Relaxed surfaces of BO2H (C2)

Miller indices refer to the conventional cell with roughly a = 7.6 Å, b = 4.2 Å, c = 4.0 Å, beta = 119.3°. A slab's termination, or an adsorbate's site, needn't be the most stable one. Unless it was free, the lattice is the bulk crystal's, which may come from another functional.

A (100) slab (8 B, 8 H and 16 O atoms), relaxed in r2SCAN:
32
Lattice="4.0333 0 0 0 4.1731 0 0 0 27.3002" pbc="T T F"
H 3.87 3.03 6.762
O 0.779 2.884 6.895
B 1.22 3.383 8.067
O 2.473 3.051 8.47
O 0.461 0.027 8.918
B 3.295 3.634 9.463
H 1.589 0.525 9.866
O 2.52 0.473 10.25
O 3.757 2.554 10.432
H 0.657 2.621 10.775
B 2.981 1.509 11.235
O 1.863 2.173 11.814
O 3.903 0.898 12.133
B 0.916 1.634 12.745
H 3.885 3.516 12.869
O 0.308 2.886 13.488
O 1.545 0.8 13.812
H 2 1.43 14.432
B 0.936 3.721 14.555
O 1.983 2.985 15.167
O 4.023 0.087 15.486
B 2.905 3.596 16.065
H 1.195 0.534 16.526
O 2.128 0.467 16.868
O 3.366 2.56 17.051
H 0.263 2.611 17.434
B 2.591 1.547 17.837
O 1.391 2.114 18.382
O 3.413 0.964 18.831
B 0.632 1.297 19.233
O 1.073 0.798 20.405
H 2.015 0.943 20.538

A (20-1) slab (16 B, 16 H and 32 O atoms), relaxed in r2SCAN with the first 26 atoms held:
64
Lattice="4.1731 0 0 0 7.9095 0 0 0 26.6384" pbc="T T F"
O 0.573 2.909 11.058
O 2.659 6.864 11.058
B 3.647 1.803 11.192
B 1.561 5.758 11.192
O 0.14 0.618 11.637
O 2.227 4.573 11.637
B 1.561 3.388 12.082
B 3.647 7.343 12.082
O 2.659 2.282 12.216
O 0.573 6.237 12.216
H 2.927 2.152 13.146
H 0.84 6.107 13.146
O 0.894 3.461 13.319
O 2.98 7.416 13.319
H 0.84 0.815 13.492
H 2.927 4.77 13.492
O 0.573 0.685 14.423
O 2.659 4.64 14.423
B 1.561 3.534 14.557
B 3.647 7.489 14.557
O 2.227 2.349 15.001
O 0.14 6.304 15.001
B 1.561 1.164 15.446
B 3.647 5.118 15.446
O 2.659 0.058 15.58
O 0.573 4.013 15.58
H 0.739 7.113 6.342
O 0.902 0.122 6.582
H 3.542 0.709 6.968
O 2.889 1.086 7.624
O 0.217 5.351 7.738
B 1.646 0.148 7.806
B 3.679 4.244 8.066
O 0.081 3.014 8.186
H 1.765 3.573 8.344
O 2.328 4.377 8.33
O 2.079 6.827 8.312
B 1.267 5.731 8.633
B 3.744 1.735 8.696
O 0.808 0.873 8.853
H 1.422 1.193 9.565
O 3.01 1.78 9.907
O 0.858 5.597 9.972
H 2.924 6.97 10.127
H 0.231 3.699 10.598
H 2.318 7.178 16.041
H 0.837 3.906 16.512
O 0.924 1.187 16.731
O 2.945 5.28 16.666
H 3.509 1.774 17.073
O 2.895 2.094 17.785
B 1.658 1.232 17.943
B 3.353 5.146 18.006
O 4.165 4.05 18.326
O 0.242 6.499 18.308
H 3.852 7.303 18.295
O 2.168 7.863 18.452
B 1.592 6.633 18.573
B 3.733 2.82 18.833
O 2.304 5.525 18.9
O 0.802 1.882 19.014
H 1.456 2.258 19.671
O 2.988 2.845 20.056
H 2.825 3.764 20.297
